Relaxed surfaces of Ru5Al8 (I4/mmm)

Miller indices refer to the conventional cell with roughly a = 3.1 Å, c = 37.0 Å. A slab's termination, or an adsorbate's site, needn't be the most stable one. Unless it was free, the lattice is the bulk crystal's, which may come from another functional.

A (001) slab (8 Al and 5 Ru atoms), relaxed in r2SCAN:
13
Lattice="3.0858 0 0 0 3.0858 0 0 0 31.3452" pbc="T T F"
Al 0 0 7.284
Ru 1.543 1.543 8.45
Al 0 0 9.997
Ru 1.543 1.543 11.489
Al 0 0 12.745
Al 1.543 1.543 14.317
Ru 0 0 15.673
Al 1.543 1.543 17.028
Al 0 0 18.601
Ru 1.543 1.543 19.856
Al 0 0 21.348
Ru 1.543 1.543 22.895
Al 0 0 24.061

A (001) slab with F added as an adsorbate (32 Al, 1 F and 20 Ru atoms), relaxed in r2SCAN with the first 28 atoms held:
53
Lattice="6.1717 0 0 0 6.1717 0 0 0 31.3452" pbc="T T F"
Al 0 0 6.034
Al 3.086 0 6.034
Al 0 3.086 6.034
Al 3.086 3.086 6.034
Ru 1.543 1.543 7.2
Ru 4.629 1.543 7.2
Ru 1.543 4.629 7.2
Ru 4.629 4.629 7.2
Al 0 0 8.747
Al 3.086 0 8.747
Al 0 3.086 8.747
Al 3.086 3.086 8.747
Ru 1.543 1.543 10.239
Ru 4.629 1.543 10.239
Ru 1.543 4.629 10.239
Ru 4.629 4.629 10.239
Al 0 0 11.495
Al 3.086 0 11.495
Al 0 3.086 11.495
Al 3.086 3.086 11.495
Al 1.543 1.543 13.067
Al 4.629 1.543 13.067
Al 1.543 4.629 13.067
Al 4.629 4.629 13.067
Ru 0 0 14.423
Ru 3.086 0 14.423
Ru 0 3.086 14.423
Ru 3.086 3.086 14.423
Al 1.542 1.542 15.78
Al 4.63 1.542 15.78
Al 1.542 4.63 15.78
Al 4.63 4.63 15.78
Al 3.086 0 17.349
Al 0 3.086 17.349
Al 0 0 17.355
Al 3.086 3.086 17.35
Ru 1.542 1.542 18.592
Ru 4.629 1.542 18.592
Ru 1.542 4.629 18.592
Ru 4.629 4.629 18.592
Al 0 0 20.134
Al 3.086 0 20.093
Al 0 3.086 20.093
Al 3.086 3.086 20.1
Ru 1.536 1.536 21.621
Ru 4.636 1.536 21.621
Ru 1.536 4.636 21.621
Ru 4.636 4.636 21.621
Al 3.086 0 22.789
Al 0 3.086 22.789
Al 3.086 3.086 22.781
Al 0 0 23.021
F 0 0 24.703

A (001) slab with F added as an adsorbate (32 Al, 1 F and 20 Ru atoms), relaxed in r2SCAN with the first 28 atoms held:
53
Lattice="6.1717 0 0 0 6.1717 0 0 0 31.3452" pbc="T T F"
Al 0 0 6.034
Al 3.086 0 6.034
Al 0 3.086 6.034
Al 3.086 3.086 6.034
Ru 1.543 1.543 7.2
Ru 4.629 1.543 7.2
Ru 1.543 4.629 7.2
Ru 4.629 4.629 7.2
Al 0 0 8.747
Al 3.086 0 8.747
Al 0 3.086 8.747
Al 3.086 3.086 8.747
Ru 1.543 1.543 10.239
Ru 4.629 1.543 10.239
Ru 1.543 4.629 10.239
Ru 4.629 4.629 10.239
Al 0 0 11.495
Al 3.086 0 11.495
Al 0 3.086 11.495
Al 3.086 3.086 11.495
Al 1.543 1.543 13.067
Al 4.629 1.543 13.067
Al 1.543 4.629 13.067
Al 4.629 4.629 13.067
Ru 0 0 14.423
Ru 3.086 0 14.423
Ru 0 3.086 14.423
Ru 3.086 3.086 14.423
Al 1.543 1.543 15.78
Al 4.629 1.543 15.78
Al 1.539 4.629 15.778
Al 4.632 4.629 15.778
Al 3.086 0.005 17.349
Al 3.086 3.081 17.349
Al 0 0.013 17.352
Al 0 3.073 17.352
Ru 1.546 1.543 18.588
Ru 4.626 1.543 18.588
Ru 1.537 4.629 18.601
Ru 4.634 4.629 18.601
Al 0 3.113 20.122
Al 3.086 3.152 20.096
Al 0 6.145 20.122
Al 3.086 6.105 20.096
Ru 1.566 1.543 21.515
Ru 4.606 1.543 21.515
Ru 1.494 4.629 21.736
Ru 4.678 4.629 21.736
Al 3.086 0.025 22.774
Al 3.086 3.061 22.774
Al 0 0.164 22.931
Al 0 2.922 22.931
F 0 1.543 24.289
